Relaxed structures: Pnnm Pd2B(101) on P63mc AlN(11-20)

1 cell of Pd2B(101) on 1 of AlN(11-20), with [010] along [0001]; the film is strained by −3.1% and −5.0% in the plane and +5.4% along its normal. The learned potential PET-MAD placed the film on the substrate, for up to three pairs of terminations. DFT then relaxed up to 6 Å on each side of the interface, with the rest of the substrate held and the rest of the film rigid, and the same atoms of each slab alone.

The interface (24 Al, 10 B, 24 N and 20 Pd atoms), relaxed in r2SCAN+rVV10:
78
Lattice="4.9718 0 0 0 5.3721 0 0 0 44.8" pbc="T T F"
N 3.107 0.896 6.882
N 0.623 4.478 6.883
Al 4.869 0.734 7.054
Al 2.385 4.64 7.051
N 0.591 1.79 8.403
Al 2.488 1.804 8.366
Al 0.001 3.568 8.365
N 3.077 3.582 8.401
N 3.063 0.905 9.959
Al 4.963 0.891 9.978
N 0.577 4.468 9.958
Al 2.478 4.482 9.977
N 0.582 1.79 11.511
Al 2.478 1.794 11.513
N 3.068 3.582 11.51
Al 4.963 3.579 11.513
N 3.066 0.895 13.059
Al 4.963 0.895 13.059
N 0.58 4.477 13.059
Al 2.478 4.477 13.059
N 0.58 1.791 14.61
Al 2.478 1.791 14.61
N 3.066 3.581 14.61
Al 4.963 3.581 14.61
N 3.066 0.895 16.161
Al 4.963 0.895 16.161
N 0.58 4.477 16.161
Al 2.478 4.477 16.161
N 0.58 1.791 17.712
Al 2.478 1.791 17.712
N 3.066 3.581 17.712
Al 4.963 3.581 17.712
N 3.067 0.895 19.263
Al 4.964 0.894 19.258
N 0.579 4.475 19.271
Al 2.477 4.477 19.263
N 0.582 1.792 20.801
Al 2.476 1.798 20.8
N 3.065 3.588 20.819
Al 4.965 3.582 20.83
N 3.084 0.889 22.358
Al 4.966 0.889 22.352
N 0.59 4.492 22.39
Al 2.478 4.49 22.38
N 0.626 1.866 23.776
Al 2.465 1.88 23.785
N 3.131 3.582 23.858
Al 4.97 3.593 23.946
Pd 0.966 1.136 25.781
Pd 2.02 3.855 25.751
B 0.228 4.684 26.33
B 2.696 2.034 26.447
Pd 3.523 0.302 27.16
Pd 4.434 2.984 27.188
Pd 1.977 2.252 28.432
Pd 1.016 4.943 28.358
B 2.74 0.481 29.175
B 0.261 3.194 29.185
Pd 4.486 1.389 29.904
Pd 3.49 4.077 29.906
Pd 1.985 0.671 31.163
Pd 1.018 3.357 31.163
B 0.26 1.571 31.91
B 2.746 4.259 31.909
Pd 3.504 2.475 32.654
Pd 4.472 5.161 32.656
Pd 1.008 1.739 33.905
Pd 1.998 4.425 33.905
B 2.756 2.649 34.651
B 0.248 5.333 34.651
Pd 3.49 0.873 35.387
Pd 4.488 3.558 35.386
Pd 1.065 0.113 36.644
Pd 1.942 2.801 36.644
B 2.752 1.126 37.474
B 0.253 3.81 37.476
Pd 4.557 1.943 37.942
Pd 3.419 4.628 37.942

The strained slab of Pnnm Pd2B(101) alone (10 B and 20 Pd atoms), relaxed in r2SCAN+rVV10:
30
Lattice="4.9718 0 0 0 5.3721 0 0 0 25.6" pbc="T T F"
Pd 0.953 1.174 6.711
Pd 2.059 3.86 6.71
B 2.724 2.01 7.256
B 0.288 4.696 7.257
Pd 3.538 0.302 8.052
Pd 4.446 2.988 8.052
Pd 2.015 2.252 9.318
Pd 0.997 4.938 9.318
B 2.74 0.468 10.062
B 0.273 3.154 10.062
Pd 4.472 1.391 10.804
Pd 3.512 4.077 10.803
Pd 1.989 0.64 12.056
Pd 1.022 3.326 12.056
B 0.264 1.54 12.803
B 2.75 4.229 12.802
Pd 3.508 2.445 13.547
Pd 4.476 5.13 13.549
Pd 1.012 1.708 14.798
Pd 2.002 4.395 14.798
B 2.76 2.618 15.543
B 0.252 5.302 15.543
Pd 3.494 0.842 16.279
Pd 4.492 3.527 16.279
Pd 1.069 0.082 17.537
Pd 1.945 2.77 17.536
B 2.756 1.095 18.367
B 0.257 3.779 18.369
Pd 4.561 1.912 18.835
Pd 3.423 4.597 18.834
